Relaxed point defects in SrLu2Se4 (Pnma)

Each is one defect in a periodic cell, named by the atoms that it adds and removes. Nearby atoms may have rearranged, and its site needn't be the most stable one. Unless it was free, the lattice is the bulk crystal's, which may come from another functional.

Sr in place of one Se atom (Lu24Se47Sr13, charge +2), loosely relaxed in r2SCAN:
84
Lattice="0 -12.1993 0 -12.4871 0 0 0 0 -14.7151" pbc="T T T"
Se -4.291 -11.185 -14.366
Se -4.695 -7.131 -14.273
Se -4.695 -3.036 -14.272
Sr -9.896 -11.179 -14.021
Se -1.282 -7.001 -13.617
Se -1.277 -3.17 -13.623
Se -0.928 -11.185 -13.513
Lu -6.67 -11.189 -13.263
Lu -7.296 -7.112 -13.275
Lu -7.299 -3.064 -13.272
Lu -11.76 -5.084 -13.04
Lu -12.026 -8.856 -12.926
Lu -12.022 -1.311 -12.927
Se -9.959 -7.131 -12.256
Sr -3.276 -9.108 -12.165
Sr -3.382 -5.084 -12.213
Se -9.962 -3.041 -12.25
Sr -3.268 -1.061 -12.163
Se -6.563 -9.132 -11.538
Se -6.636 -5.088 -11.541
Se -6.556 -1.044 -11.538
Se -0.377 -5.084 -10.494
Se -0.431 -9.153 -10.429
Se -0.432 -1.018 -10.43
Se -3.716 -11.184 -9.793
Sr -9.55 -9.179 -9.807
Se -3.718 -7.1 -9.766
Sr -9.533 -5.085 -9.777
Se -3.717 -3.071 -9.763
Sr -9.549 -0.993 -9.804
Lu -5.505 -9.146 -8.951
Lu -5.55 -5.087 -8.964
Lu -5.504 -1.026 -8.951
Lu -1.106 -11.184 -8.693
Lu -1.069 -7.086 -8.726
Lu -1.069 -3.081 -8.723
Se -7.388 -11.184 -8.497
Se -7.413 -7.138 -8.49
Se -7.412 -3.033 -8.488
Se -10.941 -11.185 -7.788
Se -10.917 -7.123 -7.781
Se -10.918 -3.046 -7.781
Se -1.597 -9.141 -6.85
Se -1.58 -5.085 -6.836
Se -1.596 -1.027 -6.848
Se -5.105 -9.142 -6.231
Se -5.119 -5.085 -6.237
Se -5.106 -1.031 -6.23
Lu -11.449 -9.154 -5.91
Lu -11.419 -5.086 -5.894
Lu -11.449 -1.014 -5.91
Lu -6.949 -11.184 -5.781
Lu -6.993 -7.11 -5.752
Lu -6.995 -3.06 -5.749
Se -8.774 -9.141 -4.952
Se -8.774 -1.027 -4.952
Sr -3.001 -11.184 -4.897
Sr -3.016 -7.112 -4.901
Se -8.774 -5.086 -4.878
Sr -3.015 -3.055 -4.9
Se -12.07 -11.184 -4.123
Se -12.079 -7.129 -4.146
Se -12.075 -3.04 -4.145
Se -5.857 -11.185 -3.181
Se -5.908 -7.118 -3.165
Se -5.907 -3.053 -3.164
Sr -9.164 -11.183 -2.735
Se -2.5 -9.144 -2.469
Sr -9.22 -7.116 -2.452
Se -2.56 -5.084 -2.458
Sr -9.217 -3.049 -2.452
Se -2.498 -1.026 -2.468
Lu -0.746 -7.074 -1.656
Lu -0.742 -3.096 -1.66
Lu -0.749 -11.184 -1.599
Lu -5.13 -9.118 -1.497
Lu -5.127 -1.051 -1.497
Lu -5.216 -5.084 -1.421
Se -11.35 -5.086 -1.072
Se -11.343 -9.12 -0.992
Se -11.339 -1.05 -0.993
Se -7.741 -9.275 -0.396
Se -7.846 -5.085 -0.437
Se -7.741 -0.896 -0.39

Sr in place of one Se atom (Lu24Se47Sr13, charge +4), relaxed in r2SCAN:
84
Lattice="0 -12.1993 0 -12.4871 0 0 0 0 -14.7151" pbc="T T T"
Se -4.626 -11.184 -14.347
Se -4.625 -7.101 -14.343
Se -4.623 -3.066 -14.344
Se -1.128 -11.182 -13.574
Lu -7.241 -11.182 -13.376
Se -1.138 -7.144 -13.434
Se -1.136 -3.02 -13.434
Lu -7.228 -7.101 -13.336
Lu -7.227 -3.065 -13.337
Lu -11.725 -9.165 -13.093
Lu -11.725 -0.999 -13.094
Lu -11.745 -5.082 -13.037
Sr -3.318 -9.144 -12.362
Se -9.899 -7.084 -12.367
Se -9.898 -3.081 -12.369
Sr -3.314 -1.026 -12.36
Se -9.879 -11.184 -12.345
Sr -3.288 -5.084 -12.288
Se -6.545 -9.156 -11.606
Se -6.543 -5.082 -11.581
Se -6.544 -1.007 -11.606
Se -0.075 -9.273 -10.361
Se -0.194 -5.081 -10.42
Se -0.08 -0.894 -10.364
Sr -9.289 -9.001 -10.153
Sr -9.288 -1.168 -10.154
Se -3.834 -11.184 -9.912
Se -3.628 -7.152 -9.812
Sr -9.457 -5.083 -9.848
Se -3.628 -3.016 -9.809
Lu -5.517 -9.06 -9.04
Lu -5.438 -5.083 -9.031
Lu -5.516 -1.107 -9.041
Lu -1.361 -11.183 -8.915
Lu -0.972 -7.137 -8.79
Lu -0.972 -3.026 -8.787
Se -7.597 -11.184 -8.465
Se -7.374 -7.086 -8.524
Se -7.374 -3.08 -8.522
Se -10.846 -7.276 -7.681
Se -10.847 -2.88 -7.671
Sr -10.165 -11.193 -7.037
Se -1.466 -9.24 -6.901
Se -1.547 -5.083 -6.947
Se -1.462 -0.921 -6.895
Se -5.087 -9.14 -6.315
Se -5.121 -5.085 -6.282
Se -5.086 -1.027 -6.315
Lu -11.39 -5.082 -6.012
Lu -7.008 -7.09 -5.766
Lu -7.007 -3.076 -5.765
Lu -6.812 -11.183 -5.681
Lu -11.666 -8.741 -5.493
Lu -11.671 -1.423 -5.474
Se -8.877 -9.213 -5.034
Se -8.876 -0.957 -5.027
Sr -3.004 -11.181 -4.891
Sr -3.055 -7.08 -4.886
Se -8.795 -5.082 -4.895
Sr -3.058 -3.086 -4.887
Se -12.011 -11.178 -4.3
Se -12.244 -6.79 -4
Se -12.251 -3.385 -3.998
Se -5.888 -11.185 -3.178
Se -5.936 -7.142 -3.225
Se -5.934 -3.028 -3.225
Se -2.52 -9.156 -2.508
Se -2.52 -1.01 -2.511
Sr -9.219 -11.181 -2.408
Sr -9.245 -7.085 -2.372
Se -2.618 -5.084 -2.412
Sr -9.243 -3.079 -2.37
Lu -0.75 -11.183 -1.607
Lu -5.185 -9.129 -1.47
Lu -0.869 -7.101 -1.462
Lu -5.252 -5.084 -1.499
Lu -0.872 -3.065 -1.46
Lu -5.184 -1.039 -1.47
Se -11.394 -9.128 -1.141
Se -11.394 -1.04 -1.143
Se -11.425 -5.083 -1.027
Se -7.81 -9.14 -0.483
Se -7.839 -5.084 -0.457
Se -7.809 -1.025 -0.483

Sr in place of one Se atom (Lu24Se47Sr13, charge +3, atomic moments summing to 0.3 μB), loosely relaxed in r2SCAN:
84
Lattice="0 -12.1993 0 -12.4871 0 0 0 0 -14.7151" pbc="T T T"
Se -4.228 -11.185 -14.378
Se -4.705 -7.144 -14.267
Se -4.704 -3.028 -14.264
Sr -9.905 -11.18 -14.015
Se -1.315 -6.974 -13.634
Se -1.31 -3.194 -13.635
Se -0.866 -11.184 -13.5
Lu -6.603 -11.187 -13.314
Lu -7.294 -7.117 -13.271
Lu -7.295 -3.055 -13.27
Lu -12.065 -8.794 -12.964
Lu -11.751 -5.085 -13.042
Lu -12.06 -1.371 -12.965
Se -9.97 -7.164 -12.255
Se -9.971 -3.008 -12.251
Sr -3.27 -9.108 -12.158
Sr -3.418 -5.085 -12.206
Sr -3.266 -1.063 -12.156
Se -6.623 -9.171 -11.537
Se -6.652 -5.085 -11.537
Se -6.614 -1.003 -11.537
Se -0.365 -5.086 -10.505
Se -0.385 -9.159 -10.447
Se -0.385 -1.01 -10.447
Se -3.712 -11.184 -9.807
Se -3.717 -7.111 -9.777
Sr -9.524 -5.085 -9.754
Se -3.717 -3.06 -9.775
Sr -9.533 -9.132 -9.702
Sr -9.53 -1.038 -9.701
Lu -5.501 -9.149 -8.952
Lu -5.532 -5.085 -8.962
Lu -5.5 -1.021 -8.952
Lu -1.099 -11.184 -8.701
Lu -1.066 -7.089 -8.735
Lu -1.066 -3.08 -8.736
Se -7.389 -11.184 -8.492
Se -7.397 -7.128 -8.48
Se -7.397 -3.041 -8.479
Se -10.939 -11.185 -7.785
Se -10.921 -7.114 -7.772
Se -10.922 -3.055 -7.772
Se -1.595 -9.143 -6.868
Se -1.579 -5.085 -6.855
Se -1.594 -1.026 -6.867
Se -5.107 -9.141 -6.233
Se -5.119 -5.086 -6.235
Se -5.106 -1.032 -6.233
Lu -11.456 -9.153 -5.903
Lu -11.427 -5.085 -5.885
Lu -11.455 -1.016 -5.903
Lu -6.945 -11.185 -5.777
Lu -6.995 -7.108 -5.739
Lu -6.994 -3.062 -5.738
Se -8.778 -9.142 -4.962
Se -8.778 -1.028 -4.961
Sr -3.002 -11.184 -4.91
Sr -3.015 -7.112 -4.918
Se -8.781 -5.085 -4.88
Sr -3.015 -3.057 -4.918
Se -12.07 -11.184 -4.118
Se -12.086 -7.13 -4.145
Se -12.084 -3.039 -4.145
Se -5.861 -11.188 -3.177
Se -5.917 -7.119 -3.152
Se -5.917 -3.053 -3.15
Sr -9.153 -11.182 -2.753
Se -2.497 -9.143 -2.471
Sr -9.215 -7.113 -2.459
Se -2.569 -5.086 -2.458
Sr -9.214 -3.052 -2.458
Se -2.496 -1.027 -2.47
Lu -0.749 -7.067 -1.674
Lu -0.749 -3.105 -1.675
Lu -0.752 -11.184 -1.604
Lu -5.125 -9.119 -1.508
Lu -5.123 -1.053 -1.503
Lu -5.225 -5.085 -1.413
Se -11.351 -5.086 -1.069
Se -11.33 -9.118 -0.984
Se -11.327 -1.052 -0.984
Se -7.752 -9.295 -0.379
Se -7.856 -5.085 -0.419
Se -7.753 -0.875 -0.376

Lu in place of one Se atom (Lu25Se47Sr12, charge +1, atomic moments summing to 1.2 μB), relaxed in r2SCAN:
84
Lattice="0 -12.1993 0 -12.4871 0 0 0 0 -14.7151" pbc="T T T"
Lu -9.937 -11.198 -14.281
Se -4.472 -11.186 -14.316
Se -4.714 -7.135 -14.262
Se -4.715 -3.033 -14.261
Se -1.024 -11.185 -13.555
Se -1.237 -7.043 -13.613
Se -1.241 -3.134 -13.616
Lu -7.332 -7.11 -13.272
Lu -7.334 -3.056 -13.27
Lu -6.926 -11.18 -13.122
Lu -11.774 -5.088 -13.054
Lu -11.909 -8.964 -12.942
Lu -11.915 -1.216 -12.938
Sr -3.253 -9.134 -12.222
Se -9.964 -7.083 -12.218
Sr -3.338 -5.089 -12.239
Se -9.967 -3.086 -12.216
Sr -3.254 -1.041 -12.222
Se -6.575 -9.068 -11.49
Se -6.625 -5.083 -11.538
Se -6.579 -1.095 -11.489
Se -0.388 -5.083 -10.5
Se -0.374 -9.165 -10.43
Se -0.383 -1.005 -10.431
Se -3.7 -11.185 -9.797
Sr -9.496 -9.15 -9.827
Se -3.695 -7.111 -9.781
Sr -9.516 -5.083 -9.774
Se -3.694 -3.059 -9.783
Sr -9.496 -1.011 -9.827
Lu -5.514 -5.084 -8.977
Lu -5.482 -9.137 -8.946
Lu -5.481 -1.035 -8.946
Lu -1.077 -11.183 -8.697
Lu -1.053 -7.092 -8.739
Lu -1.052 -3.076 -8.736
Se -7.37 -11.183 -8.5
Se -7.382 -7.116 -8.46
Se -7.383 -3.05 -8.46
Se -10.906 -11.183 -7.794
Se -10.904 -7.116 -7.782
Se -10.905 -3.052 -7.784
Se -1.591 -9.138 -6.853
Se -1.591 -1.029 -6.851
Se -1.57 -5.084 -6.844
Se -5.091 -9.143 -6.212
Se -5.084 -5.085 -6.232
Se -5.091 -1.027 -6.212
Lu -11.445 -9.147 -5.92
Lu -11.42 -5.084 -5.893
Lu -11.444 -1.022 -5.922
Lu -6.944 -11.184 -5.787
Lu -6.966 -7.093 -5.727
Lu -6.966 -3.074 -5.726
Se -8.765 -9.124 -4.985
Se -8.765 -1.042 -4.981
Sr -2.99 -11.184 -4.873
Sr -2.989 -7.113 -4.87
Se -8.774 -5.083 -4.876
Sr -2.988 -3.056 -4.871
Se -12.083 -11.185 -4.151
Se -12.085 -7.128 -4.144
Se -12.084 -3.039 -4.143
Se -5.89 -11.185 -3.183
Se -5.906 -7.128 -3.145
Se -5.903 -3.044 -3.146
Sr -9.15 -11.176 -2.801
Se -2.54 -9.144 -2.438
Sr -9.216 -7.119 -2.447
Se -2.551 -5.089 -2.429
Sr -9.218 -3.041 -2.446
Se -2.538 -1.031 -2.442
Lu -0.767 -11.188 -1.609
Lu -0.741 -7.108 -1.62
Lu -0.743 -3.077 -1.621
Lu -5.2 -9.159 -1.433
Lu -5.217 -5.084 -1.412
Lu -5.197 -1.011 -1.433
Se -11.345 -5.089 -1.087
Se -11.328 -9.179 -1.045
Se -11.332 -0.998 -1.046
Se -7.843 -9.269 -0.39
Se -7.851 -5.082 -0.441
Se -7.843 -0.899 -0.394

Lu in place of one Se atom (Lu25Se47Sr12, charge +3), relaxed in r2SCAN:
84
Lattice="0 -12.1993 0 -12.4871 0 0 0 0 -14.7151" pbc="T T T"
Lu -9.887 -11.183 -14.487
Se -4.416 -11.183 -14.309
Se -4.718 -7.15 -14.266
Se -4.716 -3.022 -14.264
Se -1.011 -11.185 -13.561
Se -1.21 -7.069 -13.603
Se -1.211 -3.102 -13.608
Lu -6.803 -11.189 -13.152
Lu -7.313 -7.095 -13.24
Lu -7.311 -3.074 -13.239
Lu -11.749 -5.082 -13.038
Lu -11.929 -8.979 -12.915
Lu -11.93 -1.194 -12.916
Sr -3.259 -9.119 -12.185
Se -9.963 -7.142 -12.227
Sr -3.341 -5.086 -12.235
Se -9.961 -3.026 -12.223
Sr -3.255 -1.052 -12.187
Se -6.593 -9.106 -11.496
Se -6.624 -5.084 -11.527
Se -6.588 -1.066 -11.493
Se -0.37 -5.088 -10.507
Se -0.356 -9.17 -10.433
Se -0.36 -0.999 -10.431
Se -3.697 -11.187 -9.806
Se -3.692 -7.108 -9.785
Se -3.69 -3.062 -9.785
Sr -9.493 -9.123 -9.726
Sr -9.508 -5.086 -9.748
Sr -9.486 -1.047 -9.721
Lu -5.499 -5.085 -8.959
Lu -5.464 -9.139 -8.939
Lu -5.463 -1.033 -8.938
Lu -1.088 -11.181 -8.7
Lu -1.055 -7.089 -8.74
Lu -1.051 -3.083 -8.739
Se -7.362 -11.183 -8.51
Se -7.369 -7.118 -8.46
Se -7.37 -3.053 -8.462
Se -10.92 -11.187 -7.786
Se -10.914 -7.108 -7.768
Se -10.911 -3.06 -7.77
Se -1.602 -9.138 -6.868
Se -1.599 -1.028 -6.87
Se -1.573 -5.088 -6.849
Se -5.096 -9.137 -6.212
Se -5.095 -5.086 -6.217
Se -5.096 -1.033 -6.211
Lu -11.465 -9.146 -5.922
Lu -11.43 -5.083 -5.877
Lu -11.463 -1.026 -5.922
Lu -6.932 -11.183 -5.809
Lu -6.978 -7.094 -5.73
Lu -6.978 -3.075 -5.731
Se -8.776 -9.122 -5.019
Se -8.775 -1.046 -5.017
Sr -3.006 -11.183 -4.908
Sr -3.003 -7.113 -4.902
Se -8.782 -5.084 -4.873
Sr -3.001 -3.056 -4.904
Se -12.111 -11.186 -4.146
Se -12.089 -7.137 -4.129
Se -12.086 -3.03 -4.125
Se -5.908 -11.187 -3.172
Se -5.95 -7.136 -3.122
Se -5.95 -3.033 -3.122
Sr -9.17 -11.181 -2.927
Sr -9.221 -7.111 -2.469
Sr -9.219 -3.055 -2.469
Se -2.535 -9.133 -2.446
Se -2.575 -5.086 -2.431
Se -2.535 -1.038 -2.443
Lu -0.825 -11.184 -1.629
Lu -0.764 -7.063 -1.642
Lu -0.762 -3.109 -1.642
Lu -5.167 -9.148 -1.465
Lu -5.168 -1.022 -1.46
Lu -5.251 -5.084 -1.402
Se -11.355 -5.087 -1.076
Se -11.316 -9.195 -1.024
Se -11.313 -0.976 -1.028
Se -7.876 -5.084 -0.409
Se -7.836 -9.319 -0.344
Se -7.838 -0.852 -0.34

Lu in place of one Se atom (Lu25Se47Sr12, charge +5), loosely relaxed in r2SCAN:
84
Lattice="0 -12.1993 0 -12.4871 0 0 0 0 -14.7151" pbc="T T T"
Se -4.645 -11.187 -14.3
Se -4.686 -7.107 -14.291
Se -4.687 -3.069 -14.292
Lu -7.296 -11.188 -13.818
Se -1.087 -11.187 -13.489
Se -1.146 -7.136 -13.454
Se -1.147 -3.037 -13.452
Lu -7.341 -7.017 -13.386
Lu -7.34 -3.156 -13.386
Lu -11.751 -9.11 -13.032
Lu -11.747 -5.085 -13.014
Lu -11.75 -1.066 -13.034
Sr -3.269 -9.125 -12.332
Sr -3.308 -5.089 -12.286
Sr -3.268 -1.054 -12.329
Se -9.936 -7.119 -12.23
Se -9.934 -3.054 -12.229
Se -9.616 -11.188 -12.04
Se -6.464 -8.912 -11.594
Se -6.631 -5.085 -11.568
Se -6.465 -1.258 -11.597
Lu -7.143 -11.186 -10.707
Se -0.286 -9.264 -10.383
Se -0.295 -5.088 -10.438
Se -0.288 -0.912 -10.384
Se -4.103 -11.185 -9.857
Se -3.66 -7.086 -9.788
Sr -9.537 -5.087 -9.771
Se -3.659 -3.09 -9.788
Sr -9.693 -8.907 -9.738
Sr -9.69 -1.267 -9.738
Lu -5.532 -5.087 -8.994
Lu -1.511 -11.187 -8.861
Lu -5.443 -8.869 -8.825
Lu -5.44 -1.305 -8.827
Lu -1.027 -7.109 -8.733
Lu -1.025 -3.065 -8.732
Se -7.442 -7.084 -8.451
Se -7.441 -3.087 -8.452
Se -7.805 -11.187 -8.25
Se -10.935 -7.146 -7.653
Se -10.933 -3.027 -7.656
Se -1.563 -9.233 -6.907
Se -1.625 -5.088 -6.886
Se -1.562 -0.94 -6.906
Se -5.164 -5.088 -6.258
Se -5.163 -9.174 -6.182
Se -5.161 -1.002 -6.184
Lu -11.508 -5.084 -5.865
Lu -11.573 -8.98 -5.654
Lu -7.054 -7.091 -5.678
Lu -7.055 -3.083 -5.679
Lu -11.572 -1.198 -5.655
Lu -7.026 -11.187 -5.544
Se -8.888 -9.162 -4.915
Sr -3.06 -7.097 -4.86
Se -8.856 -5.087 -4.881
Sr -3.06 -3.077 -4.861
Se -8.889 -1.012 -4.915
Sr -3.022 -11.187 -4.829
Se -12.164 -11.189 -4.182
Se -12.24 -7.028 -4.063
Se -12.243 -3.145 -4.061
Se -5.921 -7.113 -3.186
Se -5.923 -3.063 -3.185
Se -5.923 -11.186 -3.107
Sr -9.396 -11.185 -2.49
Sr -9.358 -7.093 -2.456
Sr -9.359 -3.079 -2.456
Se -2.55 -9.154 -2.437
Se -2.588 -5.088 -2.402
Se -2.548 -1.021 -2.438
Lu -0.79 -11.187 -1.549
Lu -5.165 -9.095 -1.485
Lu -0.842 -7.11 -1.489
Lu -5.213 -5.088 -1.471
Lu -0.843 -3.066 -1.487
Lu -5.165 -1.077 -1.486
Se -11.404 -9.151 -1.045
Se -11.431 -5.088 -1.022
Se -11.405 -1.026 -1.048
Se -7.876 -9.081 -0.55
Se -7.876 -1.094 -0.551
Se -7.89 -5.086 -0.52

Lu in place of one Se atom (Lu25Se47Sr12, charge -1), loosely relaxed in r2SCAN:
84
Lattice="0 -12.1993 0 -12.4871 0 0 0 0 -14.7151" pbc="T T T"
Se -4.644 -11.184 -14.267
Se -4.653 -7.115 -14.264
Se -4.651 -3.049 -14.274
Se -1.129 -11.184 -13.67
Se -1.148 -7.125 -13.57
Se -1.146 -3.035 -13.567
Lu -7.278 -11.184 -13.317
Lu -7.277 -7.12 -13.286
Lu -7.273 -3.043 -13.287
Lu -11.745 -9.159 -13.108
Lu -11.744 -5.081 -13.081
Lu -11.739 -1.008 -13.12
Se -9.937 -11.181 -12.326
Se -9.938 -7.102 -12.309
Sr -3.266 -5.083 -12.263
Se -9.936 -3.054 -12.307
Sr -3.241 -9.172 -12.235
Sr -3.245 -0.994 -12.235
Se -6.593 -5.081 -11.554
Se -6.609 -9.175 -11.544
Se -6.601 -0.992 -11.546
Se -0.301 -9.193 -10.508
Se -0.354 -5.084 -10.535
Se -0.275 -0.999 -10.508
Sr -9.509 -9.087 -9.923
Sr -9.505 -1.072 -9.923
Se -3.695 -7.129 -9.817
Sr -9.502 -5.079 -9.814
Se -3.699 -3.04 -9.818
Se -3.615 -11.183 -9.716
Lu -5.492 -9.16 -8.993
Lu -5.502 -5.085 -8.995
Lu -5.49 -1.008 -8.979
Lu -1.032 -7.121 -8.812
Lu -1.041 -3.061 -8.807
Lu -0.756 -11.207 -8.658
Se -7.381 -7.12 -8.495
Se -7.382 -3.047 -8.5
Se -7.504 -11.2 -8.435
Se -10.896 -7.088 -7.829
Se -10.891 -3.048 -7.822
Se -1.601 -9.151 -6.923
Se -1.593 -5.089 -6.94
Se -1.661 -1.052 -6.928
Lu -9.766 -11.216 -6.79
Se -5.052 -9.09 -6.266
Se -5.11 -5.087 -6.25
Se -5.085 -1.046 -6.242
Lu -11.423 -5.078 -5.989
Lu -11.605 -8.88 -5.846
Lu -6.995 -7.106 -5.753
Lu -6.995 -3.065 -5.759
Lu -11.676 -1.275 -5.844
Lu -6.796 -11.135 -5.701
Se -8.804 -9.185 -5.005
Se -8.817 -1 -5.01
Sr -3.048 -11.182 -4.93
Sr -2.998 -7.086 -4.905
Se -8.79 -5.08 -4.902
Sr -3.026 -3.08 -4.905
Se -11.951 -11.178 -4.334
Se -12.186 -6.972 -4.134
Se -12.219 -3.2 -4.137
Se -5.916 -7.129 -3.173
Se -5.926 -3.043 -3.174
Se -5.875 -11.175 -3.13
Sr -9.158 -11.171 -2.457
Se -2.522 -9.166 -2.492
Sr -9.248 -7.102 -2.459
Se -2.527 -1.002 -2.491
Se -2.594 -5.086 -2.407
Sr -9.233 -3.065 -2.438
Lu -0.689 -11.182 -1.703
Lu -0.785 -7.112 -1.587
Lu -0.79 -3.052 -1.584
Lu -5.183 -9.139 -1.416
Lu -5.241 -5.084 -1.434
Lu -5.187 -1.019 -1.428
Se -11.343 -1.029 -1.164
Se -11.348 -9.134 -1.15
Se -11.375 -5.081 -1.088
Se -7.819 -9.135 -0.46
Se -7.818 -1.027 -0.463
Se -7.847 -5.086 -0.438

Lu in place of one Se atom (Lu25Se47Sr12, charge +2, atomic moments summing to 0.6 μB), loosely relaxed in r2SCAN:
84
Lattice="0 -12.1993 0 -12.4871 0 0 0 0 -14.7151" pbc="T T T"
Lu -9.86 -11.168 -14.326
Se -4.438 -11.186 -14.335
Se -4.715 -7.14 -14.264
Se -4.714 -3.032 -14.265
Se -1.232 -7.045 -13.612
Se -1.231 -3.124 -13.61
Se -1.052 -11.189 -13.547
Lu -7.323 -7.104 -13.265
Lu -7.323 -3.059 -13.268
Lu -6.859 -11.193 -13.138
Lu -11.756 -5.089 -13.05
Lu -11.948 -8.975 -12.946
Lu -11.953 -1.201 -12.935
Sr -3.273 -9.129 -12.21
Se -9.966 -7.132 -12.231
Sr -3.345 -5.088 -12.236
Se -9.97 -3.039 -12.232
Sr -3.277 -1.044 -12.21
Se -6.597 -9.086 -11.488
Se -6.632 -5.081 -11.536
Se -6.589 -1.09 -11.482
Se -0.372 -5.085 -10.503
Se -0.361 -9.171 -10.434
Se -0.371 -1.001 -10.434
Se -3.703 -11.184 -9.8
Sr -9.491 -9.125 -9.761
Se -3.693 -7.112 -9.786
Sr -9.51 -5.085 -9.767
Se -3.691 -3.061 -9.786
Sr -9.487 -1.044 -9.764
Lu -5.505 -5.085 -8.97
Lu -5.478 -9.137 -8.94
Lu -5.471 -1.037 -8.937
Lu -1.086 -11.183 -8.697
Lu -1.053 -7.092 -8.741
Lu -1.052 -3.08 -8.739
Se -7.37 -11.186 -8.506
Se -7.377 -7.112 -8.461
Se -7.376 -3.056 -8.459
Se -10.912 -11.185 -7.793
Se -10.909 -7.109 -7.773
Se -10.91 -3.059 -7.775
Se -1.594 -9.138 -6.86
Se -1.594 -1.031 -6.86
Se -1.568 -5.085 -6.848
Se -5.093 -9.141 -6.212
Se -5.088 -5.086 -6.227
Se -5.093 -1.031 -6.209
Lu -11.451 -9.147 -5.918
Lu -11.423 -5.084 -5.879
Lu -11.452 -1.022 -5.919
Lu -6.937 -11.184 -5.798
Lu -6.973 -7.093 -5.728
Lu -6.971 -3.076 -5.727
Se -8.769 -9.126 -4.997
Se -8.769 -1.043 -4.999
Sr -2.996 -11.184 -4.887
Sr -2.997 -7.112 -4.884
Se -8.777 -5.084 -4.872
Sr -2.995 -3.056 -4.885
Se -12.093 -11.186 -4.144
Se -12.085 -7.135 -4.134
Se -12.083 -3.032 -4.132
Se -5.898 -11.185 -3.182
Se -5.919 -7.13 -3.142
Se -5.916 -3.045 -3.142
Sr -9.16 -11.185 -2.854
Sr -9.215 -7.118 -2.455
Sr -9.21 -3.042 -2.454
Se -2.533 -9.139 -2.444
Se -2.557 -5.084 -2.427
Se -2.532 -1.033 -2.446
Lu -0.789 -11.187 -1.607
Lu -0.75 -7.088 -1.633
Lu -0.75 -3.085 -1.633
Lu -5.181 -9.156 -1.448
Lu -5.229 -5.086 -1.415
Lu -5.185 -1.015 -1.447
Se -11.351 -5.084 -1.083
Se -11.326 -9.193 -1.028
Se -11.313 -0.975 -1.016
Se -7.835 -9.28 -0.384
Se -7.859 -5.082 -0.431
Se -7.836 -0.881 -0.388

Lu in place of one Se atom (Lu25Se47Sr12, charge +4, atomic moments summing to 0.4 μB), relaxed in r2SCAN:
84
Lattice="0 -12.1993 0 -12.4871 0 0 0 0 -14.7151" pbc="T T T"
Lu -9.931 -11.182 -14.485
Se -4.308 -11.185 -14.331
Se -4.732 -7.163 -14.263
Se -4.732 -3.008 -14.262
Se -1.267 -7.019 -13.63
Se -1.267 -3.15 -13.632
Se -0.852 -11.184 -13.542
Lu -6.689 -11.186 -13.203
Lu -7.311 -7.098 -13.231
Lu -7.312 -3.073 -13.23
Lu -11.743 -5.083 -13.034
Lu -11.989 -1.327 -12.951
Lu -11.989 -8.842 -12.95
Sr -3.249 -9.11 -12.17
Se -9.966 -7.152 -12.217
Sr -3.39 -5.086 -12.223
Se -9.965 -3.016 -12.215
Sr -3.247 -1.062 -12.169
Se -6.635 -9.137 -11.494
Se -6.632 -5.085 -11.519
Se -6.628 -1.034 -11.494
Se -0.367 -5.086 -10.513
Se -0.323 -9.174 -10.449
Se -0.325 -0.995 -10.448
Se -3.692 -11.185 -9.82
Se -3.691 -7.112 -9.789
Se -3.691 -3.059 -9.789
Sr -9.504 -5.084 -9.727
Sr -9.485 -9.092 -9.63
Sr -9.48 -1.078 -9.629
Lu -5.461 -9.141 -8.938
Lu -5.493 -5.085 -8.944
Lu -5.459 -1.03 -8.939
Lu -1.083 -11.184 -8.705
Lu -1.049 -7.088 -8.742
Lu -1.047 -3.081 -8.743
Se -7.36 -11.185 -8.506
Se -7.362 -7.114 -8.458
Se -7.363 -3.055 -8.458
Se -10.922 -11.185 -7.78
Se -10.915 -7.102 -7.755
Se -10.915 -3.066 -7.754
Se -1.602 -9.141 -6.884
Se -1.573 -5.085 -6.86
Se -1.599 -1.028 -6.883
Se -5.097 -9.14 -6.212
Se -5.095 -5.086 -6.205
Se -5.097 -1.032 -6.212
Lu -11.476 -9.149 -5.915
Lu -11.437 -5.084 -5.868
Lu -11.473 -1.02 -5.915
Lu -6.933 -11.184 -5.809
Lu -6.979 -7.095 -5.726
Lu -6.978 -3.075 -5.726
Se -8.782 -9.121 -5.032
Se -8.781 -1.049 -5.029
Sr -3.003 -11.185 -4.925
Sr -3.004 -7.115 -4.924
Se -8.786 -5.084 -4.879
Sr -3.002 -3.054 -4.923
Se -12.106 -11.184 -4.13
Se -12.094 -7.143 -4.127
Se -12.091 -3.025 -4.127
Se -5.908 -11.186 -3.171
Se -5.961 -7.138 -3.114
Se -5.961 -3.033 -3.113
Sr -9.153 -11.182 -2.945
Se -2.53 -9.138 -2.453
Sr -9.214 -7.102 -2.482
Sr -9.213 -3.063 -2.481
Se -2.529 -1.036 -2.45
Se -2.591 -5.086 -2.442
Lu -0.781 -7.05 -1.671
Lu -0.779 -3.124 -1.672
Lu -0.824 -11.186 -1.634
Lu -5.156 -9.146 -1.483
Lu -5.157 -1.024 -1.48
Lu -5.263 -5.084 -1.398
Se -11.365 -5.087 -1.073
Se -11.298 -9.18 -1.02
Se -11.295 -0.992 -1.02
Se -7.884 -5.085 -0.395
Se -7.856 -9.356 -0.314
Se -7.856 -0.816 -0.309
